Relaxed structures from a DFT study of Mg on Al's site in Al2O3 (R-3c)

They can include metastable forms, forms that only their symmetry keeps from distorting, and reference structures, such as a clean host or a free molecule. Many lattices were held, and may come from another functional. Learned potentials proposed many of the starting structures, and made any amorphous part.

A supercell with the defect (75 Al, 1 Mg and 114 O atoms, net moment 1 μB), relaxed in HSE06:
190
Lattice="4.7596 10.9917 -4.3321 7.1393 -9.6178 -4.3321 -11.8989 -1.374 -4.3321" pbc="T T T"
O 0.75 1.412 -11.754
Al -0.059 -0.102 -11.019
Al 0.003 -2.786 -10.587
Al -2.4 1.385 -10.617
Al 2.43 1.365 -10.58
O -3.29 0.004 -9.751
O -0.713 1.281 -9.785
O -3.105 2.862 -9.754
O -3.114 -5.37 -9.749
O -0.923 -4.132 -9.742
O -3.107 -2.856 -9.749
O 1.652 -2.862 -9.745
O -0.73 -1.284 -9.732
O 4.04 -1.271 -9.733
O 1.448 -0.007 -9.731
O 6.22 -0.005 -9.747
O 4.048 1.256 -9.725
O 1.65 2.845 -9.749
O -0.919 4.123 -9.75
O -3.106 5.384 -9.748
Al -4.766 -5.47 -8.909
Al 0.002 -5.509 -8.9
Al -2.384 -1.377 -8.899
Al 2.39 -1.381 -8.902
Al 7.136 -1.376 -8.908
Al -4.756 2.748 -8.904
Al 0.013 2.766 -8.895
Al 4.766 2.751 -8.898
Al -2.386 6.877 -8.906
Al -4.808 -8.169 -8.489
Al -2.376 -4.123 -8.423
Al 2.378 -4.125 -8.424
Al -4.747 0.005 -8.432
Al 0.032 -0.012 -8.391
Al 4.764 -0.001 -8.418
Al 9.512 -0.012 -8.431
Al -2.377 4.125 -8.428
Al 2.392 4.125 -8.421
Al -4.769 8.261 -8.42
O -6.426 -8.345 -7.596
O -4.043 -6.751 -7.581
O 0.727 -6.761 -7.578
O -6.221 -5.484 -7.58
O -1.459 -5.494 -7.575
O 3.3 -5.498 -7.584
O -4.029 -4.229 -7.583
O 0.729 -4.237 -7.58
O 5.482 -4.228 -7.591
O -6.405 -2.634 -7.582
O -1.648 -2.635 -7.58
O 3.109 -2.638 -7.58
O 7.865 -2.635 -7.584
O -3.825 -1.37 -7.585
O 0.929 -1.384 -7.571
O 5.683 -1.374 -7.58
O 10.439 -1.381 -7.578
O -6.387 -0.112 -7.613
O -1.635 -0.101 -7.597
O 3.11 -0.114 -7.576
O 7.867 -0.113 -7.585
O -4.016 1.489 -7.59
O 0.733 1.487 -7.58
O 5.491 1.486 -7.576
O 10.233 1.47 -7.574
O -6.21 2.747 -7.582
O -1.449 2.743 -7.595
O 3.304 2.747 -7.577
O 8.06 2.747 -7.588
O -4.024 4.011 -7.584
O 0.735 4.01 -7.584
O 5.491 4.01 -7.578
O -6.412 5.599 -7.576
O -1.649 5.607 -7.584
O 3.109 5.609 -7.578
O -3.839 6.871 -7.581
O 0.922 6.869 -7.586
O -6.423 8.119 -7.57
O -1.652 8.132 -7.583
O -1.642 -8.344 -7.527
O -4.066 9.705 -7.514
Al -7.143 -6.858 -6.741
Al -2.377 -6.874 -6.74
Al 2.377 -6.875 -6.743
Al 0.001 -2.757 -6.734
Al 9.513 -2.75 -6.739
Al -4.752 -2.745 -6.739
Al 4.759 -2.745 -6.739
Al -7.113 1.364 -6.735
Al -2.373 1.375 -6.741
Al 2.388 1.374 -6.731
Al 7.139 1.37 -6.742
Al -4.754 5.496 -6.741
Al 0.002 5.498 -6.743
Al 4.76 5.495 -6.736
Al -2.384 9.609 -6.735
Al 2.375 -9.622 -6.262
Al -4.76 -5.492 -6.258
Al 0 -5.501 -6.255
Al 4.74 -5.486 -6.266
Al -7.116 -1.375 -6.264
Al -2.376 -1.377 -6.254
Al 2.382 -1.376 -6.251
Al 7.141 -1.371 -6.262
Al 0.006 2.747 -6.252
Al 4.765 2.749 -6.253
Al -9.525 2.754 -6.252
Al -4.746 2.755 -6.256
Al -2.381 6.868 -6.26
Al 2.38 6.868 -6.259
Al 7.137 6.866 -6.255
O -7.713 0.13 -5.457
O 4.026 -9.733 -5.417
O 1.652 -8.133 -5.415
O 6.406 -8.132 -5.402
O -0.919 -6.863 -5.396
O 3.832 -6.87 -5.421
O -3.109 -5.613 -5.415
O 1.651 -5.607 -5.414
O 6.368 -5.569 -5.42
O -5.489 -4.009 -5.415
O -0.728 -4.012 -5.414
O 4.022 -4.001 -5.417
O -3.295 -2.753 -5.419
O 1.456 -2.751 -5.415
O -8.063 -2.735 -5.407
O 6.212 -2.737 -5.418
O -10.312 -1.572 -5.413
O -5.465 -1.491 -5.422
O -0.729 -1.485 -5.42
O 4.032 -1.479 -5.411
O -3.098 0.112 -5.42
O 1.654 0.112 -5.414
O 6.42 0.112 -5.423
O -5.636 1.402 -5.409
O -0.915 1.372 -5.416
O 3.84 1.376 -5.413
O -10.532 1.457 -5.433
O -7.874 2.634 -5.407
O -3.092 2.64 -5.421
O 1.654 2.636 -5.414
O 6.421 2.639 -5.422
O -5.486 4.237 -5.415
O -0.729 4.234 -5.424
O 4.031 4.23 -5.411
O -3.301 5.494 -5.418
O 1.458 5.497 -5.422
O 6.217 5.49 -5.415
O -0.729 6.757 -5.42
O 4.029 6.752 -5.414
O 6.41 8.325 -5.407
O 1.645 8.35 -5.417
O 3.822 9.606 -5.415
Mg -9.451 0.017 -4.699
Al 4.749 -8.249 -4.584
Al -2.38 -4.125 -4.574
Al 2.376 -4.12 -4.57
Al -4.757 0.007 -4.58
Al 0.005 -0.005 -4.569
Al 4.77 0.008 -4.572
Al -2.376 4.125 -4.577
Al 2.378 4.123 -4.569
Al 4.759 8.237 -4.578
Al 2.378 -6.865 -4.096
Al -0.002 -2.753 -4.092
Al -4.758 -2.746 -4.095
Al 4.75 -2.739 -4.089
Al -7.148 1.362 -4.088
Al -2.376 1.375 -4.093
Al 2.384 1.374 -4.083
Al -0.003 5.503 -4.1
Al 4.76 5.488 -4.089
O 3.107 -5.382 -3.251
O 0.92 -4.126 -3.251
O -1.653 -2.862 -3.251
O -4.028 -1.264 -3.253
O 0.721 -1.271 -3.264
O -1.65 2.862 -3.251
O 0.917 4.135 -3.271
O 3.104 -2.856 -3.244
O -6.213 -0.006 -3.243
O -1.458 0 -3.246
O 3.302 0.004 -3.238
O -4.024 1.26 -3.248
O 0.729 1.26 -3.245
O 3.107 2.858 -3.236
O 3.108 5.384 -3.247
Al -2.384 -1.378 -2.41
Al 2.364 -1.374 -2.394
Al 0.005 2.763 -2.427
Al -0.01 -0.01 -1.923
